Relaxed structures from a DFT study of PH3 adsorbed on a free monolayer of WSe2

They can include metastable forms and reference structures, such as a clean host or a free molecule. Learned potentials proposed many of the starting structures, and made any amorphous part.

A slab (H3PSe32W16), relaxed in r2SCAN+rVV10 with the first atom held:
52
Lattice="13.1999 0 0 -6.5999 11.4314 0 0 0 20" pbc="T T F"
Se 1.65 0.953 5
Se 4.949 0.953 5
Se 8.251 0.953 5
Se 11.55 0.953 5.001
Se 0 3.811 5
Se 3.3 3.812 5
Se 6.599 3.812 5.001
Se 9.901 3.811 5
Se -1.65 6.669 5.001
Se 1.65 6.669 5.001
Se 4.95 6.668 5
Se 8.25 6.67 5
Se -3.3 9.527 5.001
Se 0 9.527 5.001
Se 3.3 9.527 5.001
Se 6.6 9.527 5.001
W 0 1.906 6.665
W 3.3 1.906 6.664
W 6.6 1.905 6.663
W 9.9 1.906 6.665
W -1.65 4.764 6.665
W 1.65 4.764 6.665
W 4.949 4.765 6.667
W 8.252 4.765 6.663
W -3.3 7.622 6.666
W 0 7.622 6.666
W 3.301 7.621 6.665
W 6.599 7.621 6.665
W -4.95 10.479 6.665
W -1.65 10.479 6.665
W 1.65 10.479 6.665
W 4.95 10.479 6.665
Se 1.651 0.954 8.329
Se 4.95 0.954 8.329
Se 8.25 0.954 8.33
Se 11.55 0.953 8.33
Se 0 3.811 8.329
Se 3.298 3.811 8.33
Se 6.603 3.811 8.324
Se 9.9 3.811 8.329
Se -1.65 6.669 8.33
Se 1.651 6.669 8.33
Se 4.95 6.67 8.332
Se 8.249 6.669 8.33
Se -3.3 9.527 8.33
Se 0 9.527 8.33
Se 3.3 9.526 8.33
Se 6.6 9.526 8.33
H 5.122 2.863 11.308
P 5.401 4.206 11.674
H 6.788 3.953 11.84
H 5.113 3.978 13.047

A slab (H3PSe32W16), relaxed in r2SCAN+rVV10 with the first atom held:
52
Lattice="13.1999 0 0 -6.5999 11.4314 0 0 0 20" pbc="T T F"
Se 1.65 0.953 5
Se 4.951 0.954 4.999
Se 8.249 0.954 5
Se 11.551 0.953 5
Se 0 3.811 5
Se 3.301 3.812 5
Se 6.6 3.811 5.001
Se 9.9 3.812 4.999
Se -1.651 6.669 4.998
Se 1.652 6.669 4.998
Se 4.95 6.669 5.001
Se 8.25 6.669 5.001
Se -3.3 9.527 5
Se 0 9.528 5
Se 3.3 9.527 5.001
Se 6.6 9.527 5.001
W 0 1.906 6.664
W 3.301 1.906 6.663
W 6.599 1.905 6.666
W 9.901 1.906 6.663
W -1.65 4.764 6.664
W 1.651 4.764 6.664
W 4.95 4.764 6.665
W 8.25 4.764 6.665
W -3.299 7.622 6.664
W 0 7.62 6.661
W 3.3 7.622 6.665
W 6.6 7.622 6.666
W -4.95 10.48 6.665
W -1.651 10.482 6.664
W 1.651 10.481 6.665
W 4.95 10.48 6.665
Se 1.651 0.954 8.329
Se 4.949 0.954 8.331
Se 8.252 0.956 8.329
Se 11.55 0.954 8.329
Se 0 3.811 8.328
Se 3.3 3.811 8.329
Se 6.6 3.811 8.33
Se 9.9 3.811 8.328
Se -1.649 6.669 8.328
Se 1.649 6.669 8.329
Se 4.95 6.669 8.33
Se 8.251 6.669 8.329
Se -3.299 9.527 8.33
Se -0.002 9.524 8.323
Se 3.3 9.527 8.33
Se 6.6 9.527 8.33
H 1.576 10.227 11.261
P 0.319 10.733 11.686
H -0.241 9.437 11.825
H 0.713 10.797 13.05

A slab (H3PSe32W16), relaxed in r2SCAN+rVV10 with the first atom held:
52
Lattice="13.1999 0 0 -6.5999 11.4314 0 0 0 20" pbc="T T F"
Se 1.65 0.953 5
Se 4.95 0.953 5
Se 8.249 0.953 4.999
Se 11.55 0.953 5
Se 0.001 3.81 4.999
Se 3.3 3.811 5
Se 6.599 3.81 5
Se 9.9 3.81 4.999
Se -1.65 6.669 4.999
Se 1.65 6.668 5
Se 4.95 6.668 5.001
Se 8.249 6.669 4.999
Se -3.3 9.527 5
Se 0 9.526 5
Se 3.3 9.526 5
Se 6.6 9.526 5
W 0 1.906 6.664
W 3.3 1.905 6.665
W 6.6 1.905 6.664
W 9.899 1.905 6.664
W -1.648 4.764 6.662
W 1.65 4.763 6.665
W 4.95 4.763 6.665
W 8.249 4.764 6.663
W -3.3 7.621 6.664
W 0 7.621 6.664
W 3.3 7.621 6.665
W 6.6 7.621 6.665
W -4.95 10.479 6.665
W -1.65 10.479 6.665
W 1.65 10.479 6.664
W 4.95 10.479 6.665
Se 1.649 0.953 8.329
Se 4.95 0.953 8.329
Se 8.249 0.952 8.329
Se 11.55 0.953 8.329
Se -0.001 3.811 8.329
Se 3.3 3.811 8.329
Se 6.6 3.811 8.329
Se 9.901 3.813 8.323
Se -1.65 6.668 8.329
Se 1.649 6.668 8.329
Se 4.95 6.668 8.329
Se 8.25 6.668 8.329
Se -3.3 9.526 8.329
Se 0 9.526 8.329
Se 3.299 9.527 8.329
Se 6.6 9.526 8.329
H 9.947 1.85 11.079
H 8.293 3.063 11.23
P 9.572 2.986 11.842
H 9.093 2.196 12.922
